Relaxed structures from a DFT study of the I2 stacking fault on (0001) in a random wurtzite Ga0.75Al0.25N alloy

They can include metastable forms and reference structures, such as a clean host or a free molecule. Learned potentials proposed many of the starting structures, and made any amorphous part.

The alloy (18 Al, 54 Ga and 72 N atoms), relaxed in r2SCAN:
144
Lattice="9.4899 -5.479 0 0 10.9579 0 1.5816 -0.9132 15.4321" pbc="T T T"
Ga 3.167 -1.826 0.3
Ga 6.317 -1.849 0.307
Ga 9.495 -1.837 0.328
Ga 1.572 0.911 0.311
Ga 4.739 0.912 0.314
Ga 7.913 0.913 0.336
Al 3.168 3.662 0.316
Ga 6.319 3.67 0.326
Ga 9.49 3.66 0.333
Ga 1.598 6.386 0.331
Al 4.76 6.393 0.315
Al 7.885 6.393 0.324
N 3.159 -1.82 2.245
N 3.164 3.665 2.212
N 4.787 6.424 2.218
N 7.867 6.365 2.234
N 6.333 -1.87 2.263
N 9.491 -1.834 2.267
N 1.568 0.904 2.258
N 4.749 0.914 2.26
N 7.945 0.926 2.283
N 9.447 3.627 2.292
N 6.361 3.676 2.274
N 1.55 6.417 2.281
Ga 9.464 -3.667 2.899
Ga 4.752 -0.921 2.889
Ga 7.91 -0.917 2.908
Ga 3.154 1.836 2.887
Ga 6.338 1.836 2.893
Al 9.489 1.828 2.897
Ga 1.582 4.57 2.908
Ga 4.749 4.583 2.873
Al 7.909 4.574 2.871
Ga 3.175 7.303 2.881
Al 6.338 7.296 2.87
Ga 1.566 10.031 2.895
N 6.382 -3.622 4.775
N 4.751 -0.912 4.835
N 6.325 1.826 4.839
N 9.491 1.768 4.797
N 3.113 1.854 4.841
N 4.735 4.577 4.824
N 7.91 4.571 4.772
N 3.171 7.303 4.83
N 1.577 10.036 4.841
N 9.486 -3.614 4.863
N 7.955 -0.936 4.87
N 1.548 4.542 4.871
Ga 6.331 5.498 5.446
Ga 9.481 -5.471 5.469
Ga 4.769 -2.751 5.464
Al 7.915 -2.735 5.456
Ga 3.162 0.006 5.467
Ga 6.347 -0.009 5.472
Al 9.496 -0.007 5.468
Al 1.564 2.744 5.463
Ga 4.733 2.742 5.465
Ga 7.924 2.742 5.456
Ga 3.15 5.477 5.49
Ga 1.57 8.2 5.476
N 7.903 -2.742 7.354
N 3.169 -0.013 7.415
N 6.337 -0.003 7.414
N 9.535 0.029 7.371
N 1.582 2.734 7.356
N 4.747 2.743 7.413
N 7.945 2.772 7.415
N 9.479 5.43 7.423
N 6.277 5.511 7.401
N 1.539 8.194 7.438
N 4.748 8.17 7.417
N 3.163 5.535 7.454
Ga 9.488 -1.82 8.015
Ga 1.575 0.907 8.037
Ga 7.926 0.923 8.041
Al 9.496 3.647 8.045
Ga 3.155 3.666 8.035
Ga 6.333 3.673 8.041
Al 1.58 6.398 8.039
Ga 7.896 6.391 8.036
Ga 3.16 9.107 8.045
Ga 6.324 -1.837 8.056
Ga 4.752 0.91 8.059
Al 4.741 6.396 8.061
N 9.493 3.648 9.937
N 1.579 6.389 9.931
N 6.29 -1.806 10.013
N 9.475 -1.837 9.966
N 1.585 0.903 9.982
N 4.786 0.894 10.008
N 7.866 0.894 9.993
N 3.164 3.652 9.977
N 6.327 3.71 9.993
N 4.791 6.425 9.97
N 7.867 6.38 9.984
N 3.208 9.1 9.995
Al 4.756 -2.742 10.616
Ga 7.888 -2.745 10.629
Ga 3.176 -0.014 10.624
Al 6.326 -0.012 10.617
Ga 9.486 0 10.601
Ga 1.579 2.737 10.615
Ga 4.757 2.742 10.612
Ga 7.903 2.745 10.609
Ga 3.179 5.495 10.595
Al 6.321 5.496 10.609
Ga 9.473 5.476 10.61
Ga 1.586 8.217 10.606
N 4.744 -2.697 12.526
N 6.329 -0.048 12.517
N 9.496 -0.003 12.544
N 3.177 5.486 12.544
N 6.363 5.507 12.51
N 7.864 -2.768 12.589
N 3.156 -0.041 12.575
N 1.578 2.734 12.558
N 4.753 2.737 12.553
N 7.912 2.742 12.557
N 9.442 5.503 12.557
N 1.616 8.245 12.558
Al 3.176 -1.835 13.166
Al 6.316 -1.831 13.157
Ga 9.473 -1.836 13.188
Ga 1.568 0.899 13.195
Ga 4.751 0.9 13.183
Ga 7.9 0.903 13.176
Ga 3.166 3.654 13.191
Ga 6.329 3.675 13.193
Ga 9.498 3.664 13.193
Ga 1.588 6.401 13.182
Ga 4.766 6.41 13.175
Al 7.897 6.39 13.184
N 11.019 -4.593 15.144
N 6.328 -1.823 15.057
N 9.489 -1.83 15.129
N 7.91 0.923 15.122
N 4.741 0.96 15.135
N 3.196 3.629 15.139
N 9.489 3.695 15.141
N 7.904 6.338 15.093
N 1.592 6.392 15.123
N 4.793 6.369 15.129
N 3.164 9.126 15.065
N 6.288 3.681 15.153

The alloy (18 Al, 54 Ga and 72 N atoms), relaxed in r2SCAN:
144
Lattice="9.4899 -5.479 0 0 10.9579 0 -1.5816 -0.9132 15.4315" pbc="T T T"
Al 7.881 -4.566 0.326
Ga 6.316 -1.852 0.308
Ga 3.171 -1.824 0.304
Ga 1.573 0.912 0.31
Ga 4.742 0.908 0.316
Ga 7.913 0.913 0.338
Ga 0.002 3.644 0.329
Al 3.17 3.661 0.313
Ga 6.319 3.666 0.329
Ga 1.6 6.391 0.33
Al 4.761 6.391 0.315
Ga 0.001 9.142 0.33
N 7.858 -4.595 2.236
N 3.166 3.662 2.208
N 4.786 6.419 2.217
N 6.331 -1.877 2.262
N 3.166 -1.815 2.25
N 1.568 0.909 2.258
N 4.755 0.905 2.26
N 7.95 0.926 2.286
N -0.005 3.65 2.27
N 6.362 3.666 2.28
N 1.555 6.427 2.281
N -0.04 9.115 2.287
Al 6.33 -3.665 2.881
Ga 1.57 -0.922 2.893
Ga 4.761 -0.924 2.909
Ga 7.901 -0.916 2.912
Ga -0.033 1.812 2.887
Ga 3.161 1.833 2.88
Ga 6.34 1.826 2.905
Ga 1.583 4.575 2.888
Ga 4.75 4.578 2.873
Al 7.907 4.57 2.872
Al 0.001 7.317 2.889
Ga 3.183 7.308 2.885
N 6.327 -3.611 4.797
N 1.587 -0.914 4.838
N -0.056 1.848 4.842
N 3.159 1.826 4.828
N 1.574 4.573 4.835
N 4.739 4.569 4.824
N 7.903 4.564 4.773
N 0.003 7.308 4.786
N 3.221 7.335 4.839
N 4.796 -0.936 4.87
N 7.868 -0.934 4.875
N 6.323 1.77 4.855
Ga 6.33 5.495 5.449
Al 4.77 -2.737 5.455
Al 7.885 -2.737 5.453
Ga -0.009 0 5.46
Ga 3.184 -0.011 5.465
Al 6.331 -0.011 5.483
Ga 1.565 2.736 5.463
Ga 4.75 2.738 5.474
Ga 7.904 2.737 5.463
Ga -0.017 5.487 5.479
Ga 3.159 5.494 5.473
Ga 1.593 8.206 5.467
N 7.907 -2.746 7.348
N 4.751 -2.743 7.353
N 0.004 -0.016 7.408
N 3.176 -0.004 7.41
N 6.372 0.027 7.383
N 1.583 2.74 7.412
N 7.87 2.722 7.429
N 4.778 2.771 7.43
N 6.323 5.433 7.407
N -0.001 5.539 7.446
N 3.112 5.509 7.422
N 1.582 8.169 7.42
Ga 7.904 -4.571 8.033
Ga 3.165 -1.841 8.049
Ga 6.329 -1.821 8.022
Ga 4.762 0.92 8.047
Al 7.908 0.925 8.036
Al 6.334 3.65 8.039
Ga -0.01 3.668 8.028
Ga 4.738 6.389 8.035
Ga -0.003 9.109 8.048
Ga 1.588 0.907 8.054
Ga 3.166 3.67 8.051
Al 1.575 6.396 8.066
N 7.905 0.913 9.929
N 6.33 3.65 9.933
N 7.912 -4.575 9.979
N 3.127 -1.808 10.009
N 6.313 -1.838 9.97
N 1.621 0.892 10.005
N 4.701 0.893 9.997
N -0.001 3.653 9.973
N 3.161 3.709 10
N 1.624 6.425 9.973
N 4.705 6.379 9.983
N 0.044 9.102 9.997
Ga 4.724 -2.746 10.628
Ga 7.907 -2.743 10.616
Ga 0.011 -0.013 10.624
Al 3.162 -0.014 10.615
Ga 6.324 0.001 10.601
Ga 1.591 2.741 10.612
Ga 4.74 2.746 10.608
Ga 7.912 2.74 10.607
Ga 0.013 5.495 10.596
Al 3.156 5.496 10.608
Ga 6.311 5.476 10.61
Al 1.592 8.216 10.615
N 3.165 -0.049 12.516
N 6.334 -0.003 12.543
N 0.014 5.486 12.544
N 3.199 5.507 12.509
N 1.582 8.262 12.525
N 4.701 -2.768 12.587
N 7.906 -2.745 12.559
N -0.008 -0.041 12.576
N 1.588 2.736 12.554
N 4.749 2.741 12.556
N 7.943 2.767 12.558
N 6.28 5.503 12.557
Ga 7.894 -4.58 13.196
Al 3.153 -1.831 13.156
Ga 6.309 -1.835 13.187
Ga 1.588 0.899 13.183
Ga 4.737 0.903 13.175
Ga 7.915 0.922 13.183
Ga 0.003 3.654 13.193
Ga 3.166 3.675 13.191
Ga 6.334 3.664 13.194
Ga 1.603 6.412 13.174
Al 4.733 6.39 13.183
Al 0.014 9.124 13.166
N 7.854 -4.593 15.147
N 3.166 -1.825 15.055
N 6.323 -1.83 15.128
N 4.747 0.921 15.122
N 7.918 0.915 15.123
N 1.58 0.958 15.134
N 0.032 3.63 15.142
N 6.324 3.695 15.141
N 4.74 6.338 15.09
N 1.632 6.371 15.129
N 0.004 9.127 15.065
N 3.126 3.68 15.152

The alloy (18 Al, 54 Ga and 72 N atoms), relaxed in r2SCAN:
144
Lattice="9.4899 -5.479 0 0 10.9579 0 0 1.8263 15.4317" pbc="T T T"
Ga 6.317 -1.85 0.307
Ga 1.575 0.91 0.307
Ga 4.745 0.913 0.315
Ga 7.914 0.915 0.338
Ga 0.001 3.643 0.329
Al 3.168 3.662 0.315
Ga 6.32 3.667 0.33
Ga 1.596 6.391 0.331
Al 4.758 6.391 0.312
Al 7.882 6.389 0.326
Ga 0.001 9.14 0.334
Ga 3.17 9.134 0.304
N 3.162 3.665 2.212
N 4.778 6.419 2.213
N 7.861 6.356 2.236
N 6.333 -1.876 2.264
N 9.483 -1.835 2.271
N 1.574 0.905 2.252
N 4.763 0.915 2.26
N 7.951 0.929 2.283
N 9.452 3.631 2.293
N 6.362 3.67 2.278
N 1.545 6.425 2.281
N 3.166 9.143 2.251
Ga 9.462 -3.674 2.882
Ga 4.761 -0.916 2.898
Ga 7.902 -0.912 2.908
Ga 3.162 1.833 2.879
Ga 6.348 1.833 2.913
Al 9.488 1.836 2.907
Ga 1.577 4.574 2.893
Ga 4.75 4.579 2.871
Al 7.909 4.565 2.882
Ga 3.172 7.306 2.879
Al 6.329 7.288 2.864
Ga 1.571 10.036 2.897
N 9.477 -3.663 4.831
N 4.799 -0.881 4.847
N 3.165 1.831 4.827
N 9.456 1.806 4.819
N 7.908 4.511 4.787
N 1.533 4.591 4.846
N 4.74 4.566 4.822
N 3.162 7.312 4.829
N 6.324 7.303 4.766
N 1.585 10.044 4.841
N 7.904 -0.87 4.871
N 6.375 1.806 4.873
Ga 6.34 5.476 5.45
Ga 7.894 -2.73 5.463
Ga 3.177 -0.004 5.476
Al 6.342 0.012 5.474
Al 9.475 0.014 5.455
Ga 1.573 2.744 5.463
Ga 4.763 2.732 5.463
Al 7.921 2.732 5.458
Ga 3.153 5.476 5.467
Ga 9.472 5.463 5.477
Ga 1.566 8.212 5.481
Ga 4.751 8.228 5.461
N 7.896 -2.789 7.419
N 3.163 -0.047 7.427
N 6.326 0.001 7.368
N 1.584 2.724 7.412
N 4.756 2.736 7.408
N 7.958 2.768 7.363
N 0.003 5.478 7.35
N 3.168 5.479 7.414
N 6.363 5.509 7.41
N 9.445 5.455 7.438
N 4.697 8.245 7.412
N 1.581 8.271 7.447
Ga 6.316 -1.827 8.041
Ga 9.482 -1.83 8.031
Ga 1.574 0.89 8.05
Ga 7.912 0.922 8.018
Ga 6.346 3.659 8.035
Ga 1.576 6.404 8.034
Ga 4.752 6.407 8.045
Al 7.912 6.386 8.043
Al 0 9.138 8.036
Ga 4.743 0.903 8.058
Ga 3.169 3.646 8.056
Al 3.158 9.134 8.061
N 9.487 3.651 9.929
N 7.91 6.389 9.935
N 6.285 -1.838 9.987
N 1.624 0.884 9.998
N 4.708 0.934 10.015
N 7.895 0.904 9.968
N 0.003 3.645 9.979
N 3.204 3.633 10.006
N 6.284 3.633 9.989
N 1.583 6.392 9.977
N 4.745 6.448 9.996
N 3.207 9.164 9.97
Ga 7.892 -2.742 10.61
Al 3.173 -0.002 10.616
Ga 6.306 -0.004 10.629
Ga 9.488 -0.002 10.616
Ga 1.593 2.727 10.624
Al 4.745 2.728 10.616
Ga 7.905 2.742 10.601
Ga 3.175 5.481 10.612
Ga 6.322 5.484 10.608
Ga 1.596 8.234 10.596
Al 4.738 8.235 10.609
Ga 0.003 10.957 10.606
N 3.163 0.043 12.526
N 4.748 2.692 12.516
N 7.915 2.737 12.542
N 1.595 8.226 12.544
N 4.781 8.246 12.51
N 7.861 -2.716 12.557
N 6.283 -0.028 12.589
N 9.487 -0.006 12.559
N 1.574 2.699 12.576
N 3.171 5.476 12.553
N 6.331 5.481 12.555
N 0.035 10.985 12.557
Al 6.315 -1.829 13.184
Ga 9.475 -1.841 13.196
Al 1.595 0.905 13.166
Al 4.735 0.909 13.157
Ga 7.891 0.905 13.188
Ga 3.171 3.639 13.183
Ga 6.319 3.643 13.176
Ga 1.584 6.393 13.193
Ga 4.748 6.414 13.192
Ga 7.916 6.403 13.194
Ga 0.006 9.141 13.182
Ga 3.184 9.151 13.175
N 9.436 -1.855 15.147
N 1.585 0.907 15.065
N 4.748 0.917 15.057
N 7.906 0.911 15.129
N 3.163 3.699 15.134
N 6.331 3.662 15.12
N 1.613 6.37 15.142
N 7.907 6.433 15.141
N 0.009 9.134 15.121
N 3.21 9.111 15.129
N 6.321 9.077 15.092
N 4.707 6.419 15.152

The alloy (18 Al, 54 Ga and 72 N atoms), relaxed in r2SCAN:
144
Lattice="9.4899 -5.479 0 0 10.9579 0 -1.5816 0.9132 15.4315" pbc="T T T"
Ga 3.168 -1.825 0.301
Ga 6.318 -1.85 0.306
Ga 1.573 0.912 0.308
Ga 4.743 0.911 0.315
Ga 7.912 0.912 0.333
Ga 0.002 3.644 0.325
Al 3.169 3.663 0.315
Ga 6.321 3.668 0.326
Ga 1.596 6.389 0.33
Al 4.76 6.392 0.314
Al 7.884 6.393 0.325
Ga 0 9.14 0.331
N 3.16 -1.819 2.247
N 3.166 3.665 2.211
N 4.784 6.42 2.216
N 7.863 6.366 2.235
N 6.332 -1.872 2.261
N 1.571 0.907 2.255
N 4.759 0.909 2.26
N 7.947 0.925 2.279
N -0.005 3.65 2.265
N 6.365 3.672 2.275
N 1.546 6.421 2.281
N -0.041 9.11 2.289
Ga 4.753 -0.925 2.9
Ga 7.904 -0.914 2.912
Ga -0.026 1.815 2.888
Ga 3.163 1.833 2.88
Ga 6.344 1.834 2.903
Ga 1.58 4.571 2.896
Ga 4.754 4.579 2.874
Al 7.91 4.574 2.875
Al -0.006 7.312 2.896
Ga 3.174 7.303 2.88
Al 6.331 7.295 2.872
Ga 1.568 10.034 2.896
N 6.332 -3.605 4.774
N 4.784 -0.94 4.849
N 3.169 1.827 4.824
N -0.009 1.873 4.84
N 1.54 4.547 4.847
N 4.749 4.566 4.822
N 7.915 4.575 4.774
N -0.043 7.277 4.793
N 3.165 7.299 4.827
N 1.578 10.041 4.838
N 7.906 -0.911 4.88
N 6.366 1.803 4.851
Ga 7.899 -4.56 5.449
Al 6.341 -1.829 5.44
Ga 3.169 -1.827 5.477
Ga 1.572 0.923 5.46
Ga 4.754 0.906 5.463
Al 7.913 0.902 5.452
Al -0.015 3.661 5.451
Ga 3.156 3.66 5.464
Ga 6.341 3.651 5.465
Ga 1.566 6.397 5.46
Ga 4.767 6.402 5.456
Ga -0.011 9.111 5.463
N 6.323 -1.832 7.34
N -0.002 3.659 7.35
N 1.568 0.912 7.403
N 4.733 0.915 7.41
N 7.905 0.962 7.355
N 3.166 3.669 7.409
N 6.371 3.671 7.431
N 4.799 6.369 7.408
N 7.874 6.356 7.406
N 1.587 6.451 7.416
N 0 9.075 7.429
N 3.122 9.111 7.427
Ga 7.906 -2.75 8.014
Ga 6.334 -0.002 8.012
Ga 1.577 2.746 8.04
Al 7.911 2.735 8.022
Ga 4.754 2.75 8.046
Ga -0.005 5.495 8.012
Ga 3.171 5.507 8.04
Al 6.334 5.465 8.035
Ga 4.745 8.215 8.032
Ga -0.008 10.932 8.038
Ga 3.15 -0.003 8.061
Al 1.577 8.228 8.058
N 7.909 2.731 9.918
N 6.329 5.471 9.929
N 7.914 -2.753 9.965
N 3.121 0.024 10.021
N 6.317 -0.016 9.966
N 1.621 2.722 9.996
N 4.697 2.72 10
N 0.003 5.479 9.96
N 3.164 5.542 9.994
N 4.707 8.204 9.982
N 1.628 8.256 9.97
N 0.045 10.925 9.991
Al 1.591 -0.914 10.626
Ga 4.724 -0.918 10.626
Ga 7.911 -0.92 10.608
Ga 0.013 1.811 10.619
Al 3.158 1.817 10.624
Ga 6.323 1.824 10.596
Ga 1.594 4.57 10.607
Ga 4.738 4.573 10.61
Ga 7.913 4.56 10.601
Ga 0.018 7.319 10.592
Al 3.159 7.326 10.615
Ga 6.313 7.3 10.606
N 1.58 -0.871 12.531
N 3.163 1.78 12.521
N 6.333 1.823 12.539
N 1.589 4.563 12.549
N 0.014 7.312 12.541
N 3.199 7.334 12.513
N 4.7 -0.941 12.587
N 7.907 -0.92 12.553
N -0.008 1.786 12.572
N 4.749 4.569 12.556
N 7.942 4.592 12.553
N 6.28 7.329 12.553
Ga 7.894 -2.754 13.192
Al 0.011 -0.007 13.165
Al 3.153 -0.005 13.158
Ga 6.311 -0.01 13.181
Ga 1.586 2.727 13.184
Ga 4.738 2.73 13.174
Ga 7.914 2.748 13.178
Ga 0.003 5.479 13.189
Ga 3.165 5.501 13.191
Ga 6.335 5.491 13.191
Ga 1.601 8.237 13.176
Al 4.735 8.217 13.183
N 7.855 -2.767 15.143
N 3.165 0.002 15.057
N 6.324 -0.004 15.123
N 4.748 2.749 15.119
N 7.918 2.741 15.119
N 1.58 2.786 15.135
N 0.033 5.456 15.138
N 6.326 5.522 15.139
N 1.629 8.196 15.13
N 4.74 8.164 15.091
N 0.001 10.953 15.064
N 3.126 5.507 15.151

The alloy (18 Al, 54 Ga and 72 N atoms), relaxed in r2SCAN:
144
Lattice="9.4899 -5.479 0 0 10.9579 0 0 -1.8263 15.4319" pbc="T T T"
Al 7.883 -4.564 0.325
Ga 3.168 -1.825 0.302
Ga 6.318 -1.85 0.305
Ga 1.574 0.912 0.308
Ga 4.744 0.911 0.315
Ga 7.913 0.912 0.333
Ga 0.001 3.645 0.323
Al 3.169 3.662 0.314
Ga 6.32 3.667 0.327
Ga 1.596 6.388 0.329
Al 4.759 6.391 0.313
Ga 0 9.139 0.331
N 7.862 -4.59 2.236
N 3.16 -1.819 2.247
N 3.167 3.665 2.209
N 4.781 6.42 2.216
N 6.332 -1.872 2.261
N 9.484 -1.829 2.263
N 1.573 0.909 2.255
N 4.76 0.91 2.26
N 7.949 0.924 2.278
N 9.45 3.63 2.29
N 6.365 3.67 2.275
N 1.545 6.419 2.279
Al 6.327 -3.663 2.874
Ga 9.465 -3.661 2.888
Ga 1.568 -0.922 2.893
Ga 4.754 -0.923 2.897
Ga 7.903 -0.914 2.914
Ga 3.165 1.836 2.883
Ga 6.348 1.831 2.903
Al 9.486 1.83 2.899
Ga 1.58 4.568 2.894
Ga 4.754 4.579 2.875
Al 7.91 4.575 2.87
Ga 3.17 7.302 2.88
N 6.321 -3.606 4.779
N 9.483 -3.601 4.841
N 1.578 -0.913 4.836
N 4.785 -0.935 4.844
N 3.174 1.832 4.829
N 9.452 1.795 4.799
N 1.541 4.538 4.841
N 4.75 4.569 4.823
N 7.912 4.58 4.766
N 3.152 7.298 4.827
N 7.903 -0.913 4.88
N 6.377 1.798 4.851
Ga 7.897 -4.555 5.438
Al 6.337 -1.829 5.443
Ga 3.17 -1.825 5.464
Al 9.472 -1.815 5.457
Ga 1.575 0.926 5.46
Ga 4.76 0.91 5.463
Al 7.921 0.896 5.464
Ga 6.345 3.647 5.453
Ga 9.475 3.637 5.451
Ga 3.159 3.666 5.473
Ga 1.566 6.38 5.47
Ga 4.752 6.404 5.462
N 6.318 -1.831 7.343
N 7.899 -4.57 7.389
N 3.153 -1.828 7.406
N 9.483 -1.776 7.36
N 1.578 0.921 7.408
N 4.747 0.926 7.41
N 7.956 0.929 7.378
N 6.379 3.626 7.407
N 9.455 3.616 7.408
N 3.171 3.711 7.425
N 1.585 6.34 7.434
N 4.708 6.373 7.416
Ga 9.484 -5.496 8.03
Ga 4.744 -2.74 8.048
Ga 7.909 -2.732 8.013
Ga 6.343 0.001 8.022
Al 7.915 2.716 8.024
Ga 1.574 2.766 8.024
Ga 4.753 2.762 8.043
Al 0 5.482 8.016
Ga 6.318 5.467 8.039
Ga 1.577 8.196 8.042
Ga 3.165 0.003 8.052
Al 3.162 5.492 8.058
N 9.488 -0.003 9.913
N 7.909 2.728 9.921
N 7.894 -2.75 9.966
N 4.708 -2.714 10.01
N 0.003 -0.015 9.979
N 3.205 -0.017 10.005
N 6.282 -0.023 9.98
N 1.582 2.745 9.97
N 4.744 2.802 9.997
N 3.211 5.52 9.969
N 6.284 5.462 9.988
N 1.628 8.189 9.994
Ga 6.305 -3.658 10.626
Ga 1.595 -0.927 10.625
Al 4.744 -0.923 10.62
Ga 7.905 -0.912 10.594
Ga -0.001 1.822 10.61
Ga 3.174 1.832 10.61
Ga 6.319 1.829 10.603
Ga 1.598 4.586 10.593
Al 4.737 4.585 10.618
Ga 7.891 4.556 10.608
Ga 0.005 7.302 10.6
Al 3.176 7.308 10.623
N 4.748 -0.961 12.518
N 7.915 -0.915 12.537
N 1.595 4.574 12.541
N 4.779 4.593 12.515
N 3.164 7.349 12.53
N 6.282 -3.682 12.587
N 9.488 -3.66 12.554
N 1.575 -0.954 12.577
N 3.171 1.823 12.552
N 6.331 1.827 12.552
N 7.861 4.587 12.555
N 0.034 7.331 12.552
Ga 9.475 -5.494 13.193
Al 4.736 -2.744 13.158
Ga 7.892 -2.749 13.181
Ga 3.17 -0.013 13.184
Ga 6.321 -0.01 13.174
Ga 1.584 2.74 13.189
Ga 7.916 2.749 13.192
Ga 4.748 2.76 13.191
Ga 0.006 5.488 13.179
Ga 3.183 5.498 13.177
Al 6.316 5.476 13.183
Al 1.594 8.211 13.166
N 9.436 -5.506 15.143
N 4.747 -2.737 15.057
N 7.905 -2.743 15.122
N 3.162 0.046 15.135
N 6.33 0.009 15.119
N 1.614 2.716 15.138
N 7.907 2.783 15.141
N 6.322 5.425 15.091
N 0.009 5.48 15.119
N 3.21 5.456 15.13
N 1.583 8.213 15.065
N 4.708 2.767 15.151

The alloy (18 Al, 54 Ga and 72 N atoms), relaxed in r2SCAN:
144
Lattice="9.4899 -5.479 0 0 10.9579 0 1.5816 0.9132 15.4314" pbc="T T T"
Ga 6.318 -1.85 0.306
Ga 9.491 -1.834 0.323
Ga 1.574 0.911 0.307
Ga 4.743 0.91 0.315
Ga 7.913 0.912 0.333
Al 3.169 3.662 0.315
Ga 6.32 3.668 0.327
Ga 9.491 3.662 0.331
Ga 1.596 6.389 0.33
Al 4.76 6.392 0.314
Al 7.883 6.394 0.325
Ga 3.169 9.133 0.301
N 3.166 3.664 2.211
N 4.784 6.422 2.216
N 7.864 6.367 2.236
N 3.162 9.139 2.245
N 6.332 -1.873 2.261
N 9.484 -1.83 2.263
N 1.573 0.905 2.254
N 4.758 0.907 2.261
N 7.947 0.924 2.28
N 9.451 3.633 2.29
N 6.364 3.673 2.276
N 1.544 6.421 2.281
Ga 9.467 -3.664 2.886
Ga 4.754 -0.926 2.901
Ga 7.902 -0.917 2.913
Ga 3.163 1.832 2.881
Ga 6.343 1.833 2.9
Al 9.482 1.835 2.898
Ga 1.579 4.571 2.894
Ga 4.752 4.583 2.874
Al 7.911 4.575 2.873
Ga 3.172 7.304 2.878
Al 6.332 7.295 2.876
Ga 1.572 10.034 2.897
N 9.489 -3.607 4.836
N 4.786 -0.942 4.849
N 3.169 1.824 4.826
N 6.366 1.803 4.847
N 9.441 1.804 4.797
N 1.538 4.545 4.845
N 4.743 4.577 4.823
N 7.914 4.577 4.771
N 3.157 7.299 4.822
N 6.335 7.351 4.781
N 1.588 10.038 4.841
N 7.902 -0.917 4.88
Al 9.473 -1.821 5.449
Al 7.909 0.897 5.447
Ga 6.336 3.654 5.448
Ga 7.908 6.399 5.447
Al 6.338 -1.832 5.454
Ga 1.574 0.918 5.468
Ga 4.756 0.905 5.461
Ga 9.48 3.642 5.462
Ga 3.155 3.659 5.462
Ga 1.56 6.395 5.455
Ga 4.761 6.414 5.461
Ga 3.177 9.123 5.485
N 9.485 -1.828 7.347
N 7.901 0.912 7.347
N 6.286 -1.854 7.36
N 1.549 0.881 7.422
N 4.733 0.911 7.405
N 3.163 3.662 7.408
N 6.331 3.667 7.398
N 9.529 3.667 7.428
N 1.574 6.445 7.41
N 7.955 6.362 7.401
N 4.757 6.45 7.416
N 3.169 9.079 7.445
Ga 7.9 -2.746 8.018
Ga 3.158 -0.021 8.049
Ga 6.324 -0.013 8.033
Ga 9.485 0 8.017
Ga 1.572 2.732 8.029
Ga 4.75 2.741 8.047
Ga 7.916 2.737 8.033
Ga 3.165 5.504 8.028
Ga 6.335 5.499 8.042
Al 9.493 5.464 8.032
Al 1.584 8.226 8.033
Al 4.752 8.232 8.051
N 9.488 5.471 9.927
N 1.58 8.217 9.927
N 7.865 -2.756 9.971
N 3.209 -0.029 9.999
N 6.288 0.02 9.999
N 9.473 -0.015 9.968
N 1.583 2.728 9.978
N 4.787 2.721 10.001
N 7.859 2.714 9.989
N 3.168 5.485 9.974
N 6.325 5.538 9.995
N 4.796 8.258 9.964
Ga 9.47 -3.658 10.605
Al 4.757 -0.913 10.621
Ga 7.884 -0.922 10.623
Ga 3.175 1.815 10.623
Al 6.323 1.811 10.619
Ga 9.485 1.825 10.597
Ga 1.582 4.563 10.611
Ga 4.757 4.569 10.612
Ga 7.9 4.567 10.606
Ga 3.183 7.326 10.595
Al 6.321 7.323 10.612
Ga 1.585 10.045 10.606
N 4.746 -0.87 12.527
N 6.329 1.777 12.517
N 9.497 1.824 12.539
N 3.179 7.315 12.543
N 6.363 7.334 12.51
N 9.442 -3.629 12.553
N 7.863 -0.942 12.584
N 3.157 1.787 12.575
N 1.58 4.56 12.555
N 4.754 4.563 12.553
N 7.912 4.567 12.554
N 1.616 10.073 12.556
Al 7.898 -2.742 13.183
Al 3.177 -0.007 13.165
Al 6.318 -0.005 13.158
Ga 9.473 -0.01 13.181
Ga 1.567 2.726 13.192
Ga 4.752 2.726 13.184
Ga 7.901 2.729 13.173
Ga 3.167 5.481 13.19
Ga 6.33 5.501 13.191
Ga 9.497 5.491 13.192
Ga 1.588 8.228 13.179
Ga 4.767 8.238 13.176
N 11.018 -2.767 15.143
N 3.166 -0.006 15.063
N 6.329 0.002 15.056
N 9.487 -0.004 15.122
N 7.911 2.749 15.119
N 4.744 2.785 15.135
N 3.196 5.456 15.138
N 9.489 5.522 15.14
N 1.591 8.22 15.12
N 4.793 8.196 15.13
N 7.904 8.165 15.09
N 6.289 5.507 15.152
